Relaxed point defects in Rb2US4 (I4/mmm)

Each is one defect in a periodic cell, named by the atoms that it adds and removes. Nearby atoms may have rearranged, and its site needn't be the most stable one. Unless it was free, the lattice is the bulk crystal's, which may come from another functional.

One S vacancy (Rb16S31U8, charge +2), loosely relaxed in r2SCAN+rVV10:
55
Lattice="-10.3103 0 0 0 -10.3103 0 -5.1552 -5.1552 16.3407" pbc="T T T"
U -5.155 -10.312 0.023
U -10.31 -5.156 0.024
S -7.825 -10.309 0.151
S -2.486 -10.315 0.153
S -10.308 -7.827 0.154
S -10.312 -2.487 0.152
S -5.153 -10.311 2.435
Rb -7.589 -7.59 2.449
Rb -2.718 -7.591 2.449
S -10.308 -5.158 2.435
S -5.154 -5.155 2.415
Rb -7.589 -2.72 2.449
Rb -2.719 -2.721 2.45
S -7.778 -7.778 5.7
S -2.534 -7.776 5.699
S -7.778 -2.533 5.7
S -2.534 -2.534 5.701
Rb -5.157 -10.31 5.828
Rb -10.311 -5.156 5.829
Rb -5.155 -5.156 5.816
Rb -10.311 -10.31 5.893
S -5.156 -7.736 8.126
S -7.736 -5.155 8.125
S -2.573 -5.154 8.127
S -5.155 -2.573 8.126
S -10.31 -12.888 8.19
S -12.888 -10.31 8.189
S -7.732 -10.31 8.19
S -10.311 -7.732 8.19
U -7.734 -7.734 8.16
U -2.577 -7.733 8.16
U -7.734 -2.577 8.16
U -2.576 -2.576 8.16
Rb -5.154 -5.155 10.425
Rb -10.31 -10.309 10.519
Rb -5.155 -10.309 10.515
Rb -10.308 -5.155 10.515
S -12.911 -12.909 10.61
S -7.71 -12.911 10.61
S -12.911 -7.71 10.61
S -7.71 -7.71 10.61
S -5.157 -5.156 13.733
Rb -12.853 -12.854 13.885
Rb -7.768 -12.855 13.884
S -10.309 -10.312 13.891
Rb -12.853 -7.769 13.884
Rb -7.768 -7.77 13.885
S -5.155 -10.312 13.96
S -10.311 -5.157 13.959
U -5.156 -5.157 16.108
S -10.305 -12.901 16.328
S -12.899 -10.308 16.328
U -10.309 -10.311 16.312
S -7.72 -10.316 16.329
S -10.314 -7.722 16.328

One S vacancy (Rb16S31U8), relaxed in r2SCAN+rVV10:
55
Lattice="-10.3103 0 0 0 -10.3103 0 -5.1552 -5.1552 16.3407" pbc="T T T"
U -5.154 -10.312 0.03
U -10.31 -5.158 0.029
S -7.803 -10.306 0.15
S -2.506 -10.321 0.174
S -10.304 -7.805 0.168
S -10.314 -2.508 0.152
Rb -7.588 -7.592 2.4
Rb -2.722 -7.588 2.395
Rb -7.586 -2.724 2.394
Rb -2.72 -2.724 2.4
S -5.163 -10.311 2.483
S -10.31 -5.151 2.482
S -5.155 -5.157 2.452
S -7.78 -7.779 5.696
S -2.532 -7.779 5.695
S -7.779 -2.531 5.695
S -2.531 -2.531 5.696
Rb -5.157 -10.311 5.806
Rb -10.311 -5.156 5.806
Rb -5.155 -5.155 5.793
Rb -10.31 -10.31 5.892
S -5.155 -7.739 8.126
S -7.739 -5.155 8.126
S -2.57 -5.154 8.126
S -5.155 -2.57 8.126
S -10.31 -12.889 8.185
S -12.889 -10.31 8.185
S -7.732 -10.31 8.186
S -10.31 -7.731 8.186
U -7.734 -7.734 8.16
U -2.576 -7.734 8.16
U -7.734 -2.575 8.159
U -2.575 -2.575 8.16
Rb -5.154 -5.153 10.43
Rb -10.31 -10.31 10.543
Rb -5.155 -10.311 10.547
Rb -10.309 -5.155 10.547
S -12.904 -12.904 10.61
S -7.716 -12.904 10.609
S -12.905 -7.715 10.611
S -7.716 -7.716 10.61
S -5.167 -5.153 13.671
Rb -12.871 -12.875 13.944
Rb -7.751 -12.871 13.948
S -10.31 -10.312 13.855
S -5.154 -10.317 13.923
Rb -12.868 -7.754 13.947
Rb -7.749 -7.751 13.944
S -10.301 -5.158 13.924
U -5.156 -5.154 16.084
S -10.319 -12.891 16.327
S -12.889 -10.324 16.328
U -10.309 -10.312 16.308
S -7.73 -10.299 16.328
S -10.3 -7.733 16.329

One S vacancy (Rb16S31U8, charge +1, atomic moments summing to 1.1 μB), loosely relaxed in r2SCAN+rVV10:
55
Lattice="-10.3103 0 0 0 -10.3103 0 -5.1552 -5.1552 16.3407" pbc="T T T"
U -5.154 -10.312 0.041
U -10.31 -5.156 0.041
S -7.77 -10.313 0.165
S -2.538 -10.311 0.169
S -10.311 -7.772 0.167
S -10.306 -2.541 0.166
Rb -7.593 -7.595 2.414
Rb -2.715 -7.594 2.416
S -5.154 -5.155 2.427
Rb -7.592 -2.717 2.416
Rb -2.715 -2.717 2.415
S -5.155 -10.311 2.47
S -10.309 -5.156 2.47
S -7.779 -7.779 5.701
S -2.533 -7.778 5.701
S -7.779 -2.532 5.702
S -2.532 -2.533 5.702
Rb -5.157 -10.311 5.809
Rb -10.311 -5.156 5.809
Rb -5.155 -5.155 5.789
Rb -10.311 -10.311 5.88
S -5.156 -7.737 8.121
S -7.737 -5.155 8.121
S -2.573 -5.155 8.122
S -5.155 -2.573 8.121
S -10.31 -12.889 8.186
S -12.889 -10.31 8.185
S -7.732 -10.311 8.186
S -10.311 -7.732 8.185
U -7.735 -7.735 8.157
U -2.577 -7.734 8.157
U -7.734 -2.576 8.157
U -2.576 -2.576 8.158
Rb -5.155 -5.154 10.434
Rb -10.31 -10.31 10.538
Rb -5.156 -10.31 10.545
Rb -10.31 -5.156 10.545
S -12.905 -12.903 10.6
S -7.716 -12.906 10.599
S -12.906 -7.716 10.599
S -7.717 -7.716 10.6
S -5.161 -5.157 13.656
Rb -12.892 -12.894 13.929
Rb -7.726 -12.894 13.928
S -10.31 -10.312 13.876
Rb -12.892 -7.728 13.927
Rb -7.727 -7.728 13.929
S -5.155 -10.312 13.958
S -10.31 -5.157 13.958
U -5.155 -5.157 16.07
S -10.308 -12.89 16.328
S -12.888 -10.311 16.328
U -10.31 -10.311 16.307
S -7.731 -10.312 16.328
S -10.311 -7.733 16.328

One S vacancy (Rb16S31U8, charge +2), loosely relaxed in HSE06:
55
Lattice="-10.3103 0 0 0 -10.3103 0 -5.1552 -5.1552 16.3407" pbc="T T T"
U -5.155 -10.312 0.022
U -10.31 -5.157 0.023
S -7.846 -10.308 0.144
S -2.464 -10.316 0.144
S -10.307 -7.848 0.145
S -10.314 -2.466 0.143
S -5.154 -10.312 2.381
S -10.31 -5.157 2.382
S -5.155 -5.156 2.373
Rb -7.59 -7.592 2.454
Rb -2.717 -7.593 2.454
Rb -7.59 -2.719 2.453
Rb -2.718 -2.72 2.454
S -7.775 -7.775 5.742
S -2.536 -7.774 5.742
S -7.776 -2.535 5.742
S -2.535 -2.535 5.742
Rb -5.156 -5.155 5.839
Rb -10.311 -10.31 5.936
Rb -5.156 -10.31 5.851
Rb -10.311 -5.155 5.851
S -5.155 -7.736 8.125
S -7.736 -5.155 8.124
S -2.574 -5.155 8.125
S -5.155 -2.573 8.124
S -10.31 -12.89 8.191
S -12.89 -10.31 8.19
S -7.73 -10.31 8.191
S -10.311 -7.73 8.191
U -7.735 -7.735 8.155
U -2.576 -7.735 8.156
U -7.735 -2.575 8.155
U -2.575 -2.575 8.155
Rb -5.155 -5.154 10.412
Rb -10.31 -10.31 10.5
Rb -5.155 -10.311 10.487
Rb -10.31 -5.155 10.488
S -12.912 -12.91 10.561
S -7.71 -12.912 10.561
S -12.912 -7.71 10.561
S -7.71 -7.709 10.561
S -5.156 -5.157 13.801
Rb -12.839 -12.841 13.87
Rb -7.781 -12.841 13.869
S -10.309 -10.311 13.946
Rb -12.839 -7.783 13.869
Rb -7.781 -7.783 13.869
S -5.155 -10.312 14.007
S -10.31 -5.157 14.007
U -5.155 -5.156 16.163
S -10.306 -12.906 16.332
S -12.904 -10.309 16.331
U -10.309 -10.311 16.322
S -7.715 -10.315 16.332
S -10.313 -7.717 16.331

One S vacancy (Rb16S31U8, charge +1, atomic moments summing to 1 μB), loosely relaxed in HSE06:
55
Lattice="-10.3103 0 0 0 -10.3103 0 -5.1552 -5.1552 16.3407" pbc="T T T"
U -5.155 -10.311 0.045
U -10.309 -5.156 0.045
S -7.784 -10.313 0.157
S -2.526 -10.311 0.16
S -10.311 -7.785 0.159
S -10.308 -2.527 0.158
S -5.156 -10.311 2.426
Rb -7.6 -7.602 2.4
Rb -2.709 -7.6 2.399
S -10.309 -5.156 2.426
S -5.155 -5.156 2.392
Rb -7.599 -2.711 2.399
Rb -2.709 -2.711 2.4
S -7.776 -7.776 5.74
S -2.535 -7.775 5.74
S -7.776 -2.534 5.74
S -2.534 -2.534 5.74
Rb -5.156 -10.311 5.828
Rb -10.311 -5.156 5.828
Rb -5.155 -5.155 5.812
Rb -10.311 -10.31 5.921
S -5.155 -7.737 8.12
S -7.738 -5.155 8.12
S -2.573 -5.155 8.121
S -5.155 -2.573 8.12
S -10.311 -12.891 8.187
S -12.891 -10.31 8.186
S -7.73 -10.31 8.187
S -10.311 -7.73 8.187
U -7.736 -7.736 8.151
U -2.575 -7.735 8.151
U -7.736 -2.575 8.151
U -2.575 -2.575 8.151
Rb -5.155 -5.155 10.423
Rb -10.31 -10.31 10.526
Rb -5.155 -10.31 10.526
Rb -10.309 -5.155 10.526
S -12.907 -12.905 10.552
S -7.715 -12.907 10.551
S -12.907 -7.715 10.551
S -7.716 -7.715 10.551
S -5.157 -5.157 13.701
Rb -12.882 -12.885 13.932
Rb -7.737 -12.885 13.932
S -10.309 -10.312 13.93
Rb -12.883 -7.738 13.932
Rb -7.737 -7.739 13.932
S -5.154 -10.312 14.007
S -10.309 -5.156 14.007
U -5.155 -5.156 16.101
S -10.309 -12.89 16.333
S -12.888 -10.312 16.333
U -10.309 -10.311 16.319
S -7.73 -10.311 16.333
S -10.31 -7.732 16.333

One S vacancy (Rb16S31U8), loosely relaxed in HSE06:
55
Lattice="-10.3103 0 0 0 -10.3103 0 -5.1552 -5.1552 16.3407" pbc="T T T"
S -5.154 -7.723 -0.001
S -7.719 -5.158 -0.001
S -2.589 -5.155 -0.001
S -5.155 -2.593 0.001
U -5.156 -10.313 0.057
U -10.309 -5.156 0.056
S -7.725 -10.326 0.185
S -2.589 -10.306 0.191
S -10.318 -7.724 0.185
S -10.295 -2.588 0.187
Rb -7.61 -7.614 2.362
Rb -2.701 -7.609 2.364
S -5.155 -5.158 2.421
Rb -7.605 -2.706 2.367
Rb -2.698 -2.701 2.363
S -5.161 -10.311 2.473
S -10.311 -5.154 2.472
S -7.778 -7.778 5.737
S -2.531 -7.778 5.736
S -7.779 -2.531 5.736
S -2.531 -2.531 5.737
Rb -5.156 -10.311 5.808
Rb -10.311 -5.156 5.808
Rb -5.155 -5.155 5.791
Rb -10.31 -10.309 5.896
S -5.155 -7.746 8.115
U -2.575 -7.735 8.15
S -7.746 -5.155 8.115
S -2.563 -5.155 8.115
U -7.735 -2.575 8.15
S -5.155 -2.563 8.115
S -10.31 -12.887 8.182
S -12.887 -10.31 8.183
S -7.733 -10.31 8.182
S -10.31 -7.733 8.183
U -7.735 -7.735 8.15
U -2.574 -2.574 8.151
Rb -5.155 -5.154 10.392
S -12.897 -12.897 10.547
S -7.723 -12.897 10.547
S -12.898 -7.722 10.547
S -7.723 -7.723 10.546
Rb -10.309 -10.31 10.555
Rb -5.155 -10.311 10.563
Rb -10.309 -5.155 10.563
S -5.173 -5.144 13.57
S -10.31 -10.311 13.918
Rb -12.911 -12.913 13.978
Rb -7.707 -12.915 13.982
S -5.154 -10.313 13.994
Rb -12.909 -7.713 13.977
Rb -7.708 -7.71 13.979
S -10.304 -5.158 13.995
U -5.16 -5.153 16.014
U -10.309 -10.312 16.326

One interstitial H atom (HRb16S32U8, charge +1), loosely relaxed in r2SCAN+rVV10:
57
Lattice="-10.3103 0 0 0 -10.3103 0 -5.1552 -5.1552 16.3407" pbc="T T T"
U -10.309 -5.162 0.036
S -7.742 -5.175 0.007
S -2.565 -5.183 0.007
S -10.302 -7.805 0.125
S -10.311 -2.533 0.082
S -5.158 -10.335 2.407
Rb -7.636 -7.729 2.43
Rb -2.664 -7.73 2.433
S -5.154 -5.172 2.427
Rb -7.594 -2.641 2.411
Rb -2.718 -2.645 2.41
S -10.309 -5.128 2.456
S -10.3 -10.194 2.596
H -10.313 -1.187 2.858
S -7.738 -7.73 5.723
S -2.572 -7.732 5.723
S -7.765 -2.555 5.708
S -2.546 -2.554 5.707
Rb -5.156 -10.299 5.8
Rb -10.311 -5.154 5.818
Rb -5.156 -5.157 5.805
Rb -10.312 -10.278 5.907
S -5.155 -2.567 8.138
S -10.311 -12.885 8.186
U -7.733 -12.879 8.163
U -2.578 -12.879 8.163
S -7.722 -10.302 8.181
S -2.588 -10.302 8.182
S -10.31 -7.718 8.189
U -7.731 -7.723 8.174
S -5.155 -7.729 8.165
U -2.58 -7.723 8.174
S -7.732 -5.146 8.159
S -2.578 -5.146 8.158
Rb -10.31 -10.306 10.533
Rb -5.155 -10.31 10.543
Rb -10.31 -5.146 10.529
Rb -5.154 -5.142 10.49
S -12.906 -12.885 10.612
S -7.717 -12.884 10.612
S -12.898 -7.719 10.622
S -7.723 -7.72 10.622
S -5.159 -5.143 13.807
Rb -12.873 -12.884 13.914
Rb -7.742 -12.885 13.915
S -10.309 -10.335 13.891
Rb -12.878 -7.769 13.914
Rb -7.74 -7.769 13.915
S -10.303 -5.165 13.892
S -5.154 -10.346 13.956
U -5.153 -5.163 16.216
S -10.304 -12.912 16.323
U -10.309 -10.332 16.322
S -10.31 -7.75 16.303
S -12.918 -5.178 16.31
U -10.308 -5.173 16.313
S -7.697 -5.184 16.323

One interstitial H atom (HRb16S32U8, charge -1), loosely relaxed in r2SCAN+rVV10:
57
Lattice="-10.3103 0 0 0 -10.3103 0 -5.1552 -5.1552 16.3407" pbc="T T T"
S -2.532 -10.23 0.032
H -1.247 -8.322 0.026
S -10.262 -7.768 0.039
S -5.126 -7.751 0.021
S -7.767 -5.308 0.021
S -2.59 -5.267 0.024
U -5.187 -5.175 0.021
U -0.03 -5.125 0.021
S -10.294 -2.607 0.005
S -5.096 -2.602 0.023
U -10.261 -0.08 0.022
S -7.693 -0.059 0.012
U -5.121 -0.016 0.022
Rb -7.695 -7.782 2.438
Rb -7.71 -2.609 2.396
Rb -2.58 -2.588 2.402
S -10.276 -10.36 2.489
S -5.138 -10.323 2.491
Rb -2.669 -7.699 2.481
S -5.18 -5.167 2.49
S -10.338 -5.144 2.489
S -7.729 -7.727 5.738
S -7.729 -2.577 5.729
S -2.587 -2.577 5.738
Rb -10.314 -10.308 5.816
Rb -5.159 -10.312 5.823
S -2.585 -7.728 5.75
Rb -10.312 -5.153 5.817
Rb -5.163 -5.148 5.825
U -12.891 -12.885 8.19
S -10.317 -12.886 8.183
U -7.736 -12.885 8.184
S -5.155 -12.884 8.196
S -12.892 -10.307 8.194
S -7.736 -10.311 8.188
U -12.891 -7.729 8.203
S -10.321 -7.73 8.192
U -7.735 -7.73 8.199
S -5.151 -7.728 8.204
S -12.891 -5.152 8.198
S -7.736 -5.148 8.194
S -12.885 -12.882 10.643
S -7.743 -12.882 10.639
Rb -10.315 -10.303 10.562
Rb -5.16 -10.307 10.57
Rb -10.312 -5.158 10.565
Rb -5.162 -5.154 10.571
S -12.887 -7.73 10.655
S -7.742 -7.732 10.658
Rb -7.812 -12.864 13.908
S -10.335 -10.322 13.895
S -5.182 -10.328 13.895
S -10.275 -5.17 13.894
S -5.139 -5.177 13.897
Rb -12.856 -12.936 13.952
Rb -12.86 -7.768 13.987
Rb -7.736 -7.743 13.985

One interstitial H atom (HRb16S32U8, atomic moments summing to 1.1 μB), loosely relaxed in r2SCAN+rVV10:
57
Lattice="-10.3103 0 0 0 -10.3103 0 -5.1552 -5.1552 16.3407" pbc="T T T"
U -10.309 -5.161 0.037
S -7.739 -5.167 0.004
S -2.569 -5.195 0.004
S -10.334 -7.767 0.118
S -10.289 -2.567 0.077
S -5.158 -10.34 2.441
Rb -7.653 -7.735 2.383
Rb -2.658 -7.744 2.391
Rb -7.607 -2.627 2.367
Rb -2.698 -2.64 2.366
S -5.154 -5.173 2.45
S -10.311 -5.126 2.483
S -10.301 -10.183 2.631
H -10.305 -1.204 2.885
S -7.74 -7.729 5.73
S -2.57 -7.729 5.731
S -7.765 -2.553 5.716
S -2.545 -2.552 5.716
Rb -5.155 -10.298 5.773
Rb -10.31 -5.151 5.796
Rb -5.155 -5.152 5.775
Rb -10.312 -10.276 5.897
S -5.155 -12.875 8.137
S -10.311 -12.883 8.19
U -7.733 -12.877 8.164
U -2.578 -12.877 8.163
S -7.722 -10.299 8.183
S -2.589 -10.3 8.184
S -10.311 -7.716 8.191
U -7.731 -7.722 8.173
S -5.155 -7.727 8.163
U -2.58 -7.722 8.174
S -7.732 -5.144 8.158
S -2.578 -5.144 8.158
Rb -5.155 -5.141 10.502
S -12.906 -12.882 10.605
S -7.716 -12.881 10.605
Rb -10.311 -10.304 10.563
Rb -5.157 -10.308 10.575
S -12.897 -7.719 10.614
S -7.724 -7.719 10.613
Rb -10.31 -5.144 10.559
S -5.165 -5.16 13.749
S -10.308 -10.343 13.868
S -5.153 -10.339 13.932
S -10.298 -5.172 13.868
Rb -12.885 -12.897 13.953
Rb -7.728 -12.909 13.956
Rb -7.725 -7.76 13.954
Rb -12.888 -7.749 13.951
U -5.152 -5.161 16.199
S -10.302 -12.903 16.324
U -10.309 -10.336 16.322
S -10.312 -7.767 16.301
S -12.882 -5.152 16.31
U -10.307 -5.178 16.317
S -7.73 -5.209 16.33

One interstitial N atom (NRb16S32U8, charge -1), loosely relaxed in r2SCAN+rVV10:
57
Lattice="-10.3103 0 0 0 -10.3103 0 -5.1552 -5.1552 16.3407" pbc="T T T"
S -7.671 -10.152 -0.001
S -10.252 -7.757 0.001
S -5.033 -7.745 -0.001
S -7.694 -5.268 0.002
U -10.209 -5.186 0
U -5.04 -4.933 -0.002
S -2.451 -0.057 0.001
U -10.205 -0.002 0
Rb -7.59 -7.705 2.349
Rb -2.523 -7.738 2.327
Rb -2.503 -2.617 2.311
S -5.021 -10.398 2.456
S -10.224 -10.316 2.471
S -10.252 -5.192 2.479
S -5.101 -5.03 2.481
Rb -7.93 -2.645 2.565
S -7.71 -7.731 5.726
S -2.548 -7.733 5.693
S -2.533 -2.573 5.729
Rb -10.287 -10.302 5.766
Rb -5.128 -10.326 5.751
Rb -10.29 -5.163 5.77
Rb -5.126 -5.136 5.754
S -7.715 -2.571 5.77
U -12.863 -7.731 8.132
S -5.129 -7.732 8.143
U -12.859 -12.886 8.17
S -10.283 -12.887 8.195
U -7.708 -12.886 8.207
S -5.13 -12.886 8.175
S -12.865 -10.308 8.158
S -7.709 -10.309 8.182
S -10.284 -7.73 8.164
U -7.704 -7.731 8.169
S -12.864 -5.154 8.156
S -7.71 -5.153 8.182
S -12.865 -12.888 10.613
S -7.704 -12.888 10.646
Rb -10.281 -10.293 10.584
Rb -5.136 -10.32 10.568
S -12.87 -7.726 10.57
S -7.687 -7.729 10.61
Rb -10.283 -5.17 10.587
Rb -5.131 -5.146 10.573
Rb -13.088 -7.8 13.775
S -5.091 -10.35 13.861
S -10.259 -10.185 13.857
S -10.173 -5.242 13.88
S -5.069 -5.158 13.869
Rb -12.744 -12.857 13.992
Rb -7.677 -12.895 14.012
Rb -7.658 -7.768 14.027
S -7.596 -10.401 16.337
N -9.64 -8.008 16.338
S -15.295 -7.75 16.339
S -11.256 -7.59 16.339
U -10.203 -5.192 16.338

One interstitial N atom (NRb16S32U8, charge +1), relaxed in r2SCAN+rVV10:
57
Lattice="-10.3103 0 0 0 -10.3103 0 -5.1552 -5.1552 16.3407" pbc="T T T"
U -10.308 -10.286 -0.001
S -5.269 -7.74 0.043
S -0.118 -7.682 0.041
S -10.238 -2.548 0.041
S -7.708 -5.175 0.115
U -10.259 -5.127 0.1
S -2.601 -4.829 0.181
N -3.567 -5.597 1.423
S -5.176 -10.42 2.417
Rb -7.788 -7.827 2.442
Rb -7.752 -2.459 2.425
S -10.249 -10.28 2.453
Rb -2.541 -8.032 2.521
S -10.355 -5.124 2.507
S -4.667 -4.789 2.472
Rb -2.407 -2.329 2.502
S -7.685 -7.728 5.726
S -7.692 -2.617 5.724
S -2.547 -2.589 5.75
Rb -10.271 -10.322 5.837
Rb -5.134 -10.333 5.818
S -2.563 -7.742 5.753
Rb -10.294 -5.17 5.847
Rb -5.096 -5.179 5.86
S -12.868 -10.323 8.191
S -7.696 -10.325 8.169
S -5.127 -7.753 8.198
U -12.86 -7.749 8.199
S -10.281 -7.747 8.179
U -7.702 -7.746 8.179
S -12.86 -5.169 8.205
S -7.701 -5.17 8.186
U -12.858 -2.588 8.198
S -10.279 -2.59 8.188
U -7.699 -2.594 8.179
S -5.124 -2.587 8.186
Rb -10.272 -10.324 10.518
Rb -10.282 -5.164 10.542
Rb -5.133 -5.164 10.547
S -12.869 -12.891 10.645
S -7.693 -12.9 10.627
Rb -5.147 -10.325 10.578
S -12.857 -7.756 10.644
S -7.708 -7.749 10.625
S -10.188 -10.419 13.82
Rb -12.921 -12.891 13.937
Rb -7.738 -12.922 13.939
Rb -12.966 -7.694 13.907
Rb -7.748 -7.611 13.899
S -10.3 -5.091 13.889
S -5.167 -5.135 13.903
S -5.354 -10.24 14.03
U -10.323 -10.34 16.238
S -10.466 -7.758 16.178
S -12.904 -15.4 16.309
U -10.326 -5.186 16.317
S -7.74 -5.155 16.338

One interstitial N atom (NRb32S64U16, atomic moments summing to 0.6 μB), loosely relaxed in r2SCAN+rVV10:
113
Lattice="-10.3103 -10.3103 0 10.3103 -10.3103 0 0 0 16.3407" pbc="T T T"
S 0.014 -18.068 0.001
U -5.096 -15.501 0.001
S -2.524 -15.463 0.002
U 0.054 -15.491 0.001
U 5.21 -15.324 0
S -5.091 -12.891 0.001
S 0.167 -12.892 0.001
N 5.699 -12.935 0.001
U 5.214 -10.44 0
U -10.255 -10.319 0.001
S -7.675 -10.307 0.001
U -5.096 -10.273 0.001
S -2.519 -10.323 0.002
U 0.057 -10.294 0.001
S 7.793 -10.328 0.001
S 2.597 -10.113 0
S 5.245 -7.804 0.002
S -5.083 -7.668 0.002
S 0.017 -7.717 0.001
S -2.522 -5.162 0.002
U 0.053 -5.155 0.001
S 2.636 -5.163 0.001
S 0.055 -2.583 0.001
Rb -2.536 -18.063 2.379
S -5.103 -15.498 2.447
S 5.176 -15.272 2.435
Rb -7.671 -12.89 2.374
Rb -2.533 -12.895 2.37
S 5.182 -10.494 2.434
S -10.254 -10.319 2.45
S -5.101 -10.283 2.447
Rb -7.684 -7.758 2.388
Rb -2.539 -7.721 2.378
Rb 2.622 -7.704 2.389
S 0.055 -5.154 2.449
Rb -2.5 -2.579 2.366
S 0.011 -15.493 2.456
S 0.021 -10.289 2.455
Rb 2.291 -12.898 2.602
S -2.567 -18.05 5.725
S -7.717 -12.889 5.726
S -2.558 -12.889 5.725
S 2.597 -12.889 5.734
S -7.713 -7.728 5.726
S -2.567 -7.729 5.725
S 2.598 -7.737 5.726
S -2.563 -2.578 5.728
Rb -5.139 -15.463 5.784
Rb -0.001 -15.491 5.793
Rb -10.295 -10.314 5.782
Rb -5.137 -10.314 5.783
Rb -0.001 -10.288 5.792
Rb 5.176 -10.316 5.781
Rb -5.136 -5.151 5.78
Rb 0.016 -5.153 5.783
S 0.014 -18.05 8.171
U -2.565 -18.047 8.171
S -2.567 -15.469 8.171
S 2.59 -15.466 8.171
U -7.718 -12.888 8.171
S -5.139 -12.888 8.171
U -2.563 -12.889 8.171
S 0.014 -12.889 8.171
U 2.591 -12.888 8.17
S 5.169 -12.889 8.17
S -7.716 -10.31 8.171
S -2.567 -10.309 8.171
S 2.59 -10.311 8.17
S 7.746 -10.312 8.171
U -7.716 -7.734 8.171
S -5.14 -7.731 8.171
U -2.565 -7.731 8.171
S 0.014 -7.727 8.171
U 2.594 -7.733 8.171
S 5.17 -7.737 8.171
S -2.564 -5.155 8.171
S 2.594 -5.156 8.171
U -2.562 -2.579 8.171
S 0.015 -2.578 8.171
Rb -0.002 -15.492 10.549
Rb -0.001 -10.288 10.55
S -2.567 -18.05 10.617
Rb -5.139 -15.464 10.559
S -7.717 -12.888 10.616
S -2.558 -12.889 10.617
S 2.597 -12.887 10.607
Rb -10.296 -10.314 10.56
Rb -5.137 -10.314 10.559
Rb 5.174 -10.317 10.561
S -7.712 -7.729 10.616
S -2.567 -7.729 10.617
S 2.597 -7.738 10.616
Rb -5.137 -5.151 10.561
Rb 0.015 -5.153 10.559
S -2.563 -2.578 10.614
Rb 2.285 -12.9 13.737
S -5.102 -15.498 13.896
S 0.008 -15.494 13.885
S 5.182 -15.276 13.905
S 5.185 -10.491 13.907
S -10.255 -10.32 13.893
S -5.1 -10.282 13.896
S 0.019 -10.289 13.887
S 0.054 -5.154 13.893
Rb -2.536 -18.063 13.964
Rb -7.67 -12.889 13.968
Rb -2.534 -12.895 13.973
Rb -7.683 -7.759 13.954
Rb -2.539 -7.721 13.965
Rb 2.622 -7.703 13.952
Rb -2.5 -2.579 13.976
S 2.588 -15.659 16.339
S 4.084 -12.868 16.336

One interstitial Na atom (NaRb16S32U8, charge -1), relaxed in r2SCAN+rVV10:
57
Lattice="-10.3103 0 0 0 -10.3103 0 -5.1552 -5.1552 16.3407" pbc="T T T"
U -10.299 -10.302 -0.001
S -2.58 -10.301 0.001
S -5.187 -7.753 0.003
S -0.004 -7.744 0.005
S -7.749 -5.187 0.005
U -5.184 -5.188 -0.002
U 0.001 -5.181 -0.001
Na -2.635 -2.644 -0.001
U -5.177 -0.003 -0.001
Rb -7.74 -7.747 2.357
Rb -2.59 -7.74 2.395
Rb -7.735 -2.592 2.394
S -10.317 -10.327 2.476
S -5.132 -10.349 2.472
S -10.347 -5.128 2.472
S -5.128 -5.134 2.466
Rb -2.461 -2.473 2.796
S -7.735 -7.735 5.629
S -2.576 -7.74 5.71
S -7.738 -2.578 5.71
Rb -10.306 -10.306 5.821
Rb -5.157 -10.316 5.812
Rb -10.315 -5.159 5.813
Rb -5.149 -5.149 5.804
S -2.586 -2.583 5.809
S -7.73 -10.309 8.136
S -10.309 -7.731 8.138
U -7.732 -7.733 8.078
S -5.157 -7.732 8.131
S -7.732 -5.158 8.133
S -10.311 -12.886 8.205
S -5.157 -12.888 8.204
S -12.886 -10.311 8.208
U -2.578 -7.734 8.17
S -12.888 -5.157 8.202
U -7.734 -2.579 8.17
U -12.889 -12.888 8.262
Rb -10.299 -10.3 10.535
Rb -5.16 -10.308 10.528
S -7.736 -7.741 10.527
Rb -10.31 -5.16 10.526
Rb -5.151 -5.153 10.518
S -7.733 -12.894 10.629
S -12.895 -7.73 10.629
S -12.889 -12.889 10.714
Rb -7.63 -7.611 13.541
Rb -7.746 -12.895 13.943
S -10.295 -10.298 13.872
S -5.185 -10.292 13.868
Rb -12.893 -7.752 13.943
S -10.283 -5.188 13.866
S -5.168 -5.165 13.862
Rb -12.898 -12.898 13.985
S -7.746 -10.426 16.334
S -15.452 -7.739 16.334
S -10.414 -7.749 16.335
S -12.895 -5.168 16.336

One interstitial Na atom (NaRb16S32U8, atomic moments summing to 1.1 μB), relaxed in r2SCAN+rVV10:
57
Lattice="-10.3103 0 0 0 -10.3103 0 -5.1552 -5.1552 16.3407" pbc="T T T"
U -10.299 -10.302 -0.002
S -2.581 -10.297 0.001
S -5.185 -7.753 0.002
S -10.309 -7.743 0.003
S -7.749 -5.187 0.003
U -5.186 -5.189 -0.001
U -0.001 -5.18 -0.001
Na -2.631 -2.642 0.001
U -5.177 -0.005 -0.002
Rb -7.74 -7.745 2.352
Rb -2.588 -7.74 2.385
Rb -7.735 -2.59 2.385
S -10.317 -10.325 2.475
S -5.132 -10.348 2.469
S -10.347 -5.129 2.47
S -5.132 -5.136 2.464
Rb -2.464 -2.472 2.796
S -7.735 -7.736 5.65
S -2.576 -7.741 5.73
S -7.739 -2.579 5.73
Rb -10.307 -10.307 5.793
Rb -5.157 -10.317 5.784
Rb -10.315 -5.159 5.784
Rb -5.149 -5.149 5.776
S -2.587 -2.584 5.829
S -7.732 -10.311 8.137
S -10.309 -7.732 8.139
U -7.733 -7.734 8.081
S -5.158 -7.732 8.132
S -7.732 -5.159 8.134
S -10.313 -12.888 8.204
S -5.155 -12.888 8.203
S -12.887 -10.314 8.206
U -2.579 -7.735 8.17
S -12.887 -5.155 8.201
U -7.735 -2.58 8.17
U -12.889 -12.889 8.259
S -7.737 -7.741 10.511
Rb -5.15 -5.15 10.545
S -7.733 -12.896 10.609
Rb -10.302 -10.304 10.563
Rb -5.16 -10.311 10.555
S -12.896 -7.731 10.61
Rb -10.312 -5.159 10.554
S -12.888 -12.889 10.69
Rb -7.63 -7.614 13.544
S -10.296 -10.299 13.873
S -5.185 -10.292 13.869
S -10.285 -5.187 13.868
S -5.166 -5.164 13.863
Rb -12.897 -12.899 13.989
Rb -7.745 -12.896 13.954
Rb -12.893 -7.748 13.953
S -7.746 -10.422 16.335
S -15.445 -7.74 16.336
S -10.412 -7.749 16.335
S -12.894 -5.16 16.337
